Relaxed point defects in Mn2FeTaO6 (R3)

Each is one defect in a periodic cell, named by the atoms that it adds and removes. Nearby atoms may have rearranged, and its site needn't be the most stable one. Unless it was free, the lattice is the bulk crystal's, which may come from another functional.

One O vacancy (Fe8Mn16O47Ta8, net moment 2 μB), relaxed in r2SCAN+U:
79
Lattice="5.2687 -9.1256 0 -15.806 9.1256 0 5.2687 -3.0419 -9.2824" pbc="T T T"
Mn 3.153 -6.924 -9.262
Mn -7.384 2.147 -9.262
Mn -4.777 -2.405 -9.213
Fe 8.418 -10.014 -8.555
Fe -2.221 -0.763 -8.595
Fe 5.802 -5.457 -8.512
Fe 0.485 -5.444 -8.508
O 1.567 -6.786 -7.588
O 4.089 -5.713 -7.598
O 1.095 -3.8 -7.58
O -3.865 -1.168 -7.558
O 1.117 -1.222 -7.645
O -6.743 0.737 -7.58
O -1.497 0.751 -7.575
O -8.959 2.3 -7.589
O -6.479 3.431 -7.581
O -9.349 5.237 -7.561
O -6.295 -2.342 -7.541
Mn 5.747 -8.482 -6.997
Mn 3.152 -3.992 -7.032
Mn -4.741 0.626 -6.994
Mn -2.194 -4.054 -6.832
Ta 3.142 -6.978 -6.235
Ta -4.801 -2.406 -6.238
Ta -7.388 2.083 -6.25
Ta 0.693 -2.407 -6.146
O -0.564 -3.696 -5.453
O 4.792 -7.216 -5.272
O 2.507 -5.374 -5.336
O -3.06 -2.666 -5.326
O -0.166 -0.907 -5.313
O -8.452 0.785 -5.302
O -3.168 0.845 -5.282
O -5.742 1.905 -5.268
O -8.014 3.677 -5.298
O 2.273 -2.575 -5.228
O -5.362 -0.857 -5.246
O -11.056 5.385 -5.238
Mn 0.495 -5.435 -4.656
Mn -2.147 -0.894 -4.625
Mn -10.017 3.668 -4.647
Mn -7.321 -0.819 -4.525
Fe 5.776 -8.471 -3.858
Fe -2.158 -3.904 -3.866
Fe -4.736 0.658 -3.859
Fe 3.187 -3.937 -3.84
O -1.041 -5.254 -3.021
O 1.419 -4.139 -3.016
O -1.195 0.392 -2.95
O -9.359 2.26 -2.99
O -4.094 2.262 -2.974
O -11.598 3.827 -2.95
O -9.131 4.993 -2.996
O -1.48 -2.319 -2.95
O -8.956 -0.7 -2.926
O -3.684 -0.717 -2.945
O -6.455 0.404 -2.91
O -12.017 6.813 -2.9
Mn -7.374 2.196 -2.359
Mn 3.152 -6.964 -2.306
Mn -4.761 -2.385 -2.335
Mn 0.517 -2.395 -2.33
Ta 0.511 -5.423 -1.628
Ta -7.409 -0.863 -1.553
Ta -2.109 -0.882 -1.602
Ta -10.024 3.696 -1.619
O -8.319 3.538 -0.776
O 2.16 -5.621 -0.705
O -0.121 -3.87 -0.676
O -2.749 0.68 -0.672
O -10.978 2.348 -0.689
O -5.779 2.366 -0.708
O -10.651 5.255 -0.656
O -3.169 -2.17 -0.632
O -5.742 -1.073 -0.591
O -0.461 -1.119 -0.639
O -8.027 0.667 -0.593
O -13.696 6.914 -0.637
Mn -4.732 0.673 -0.06
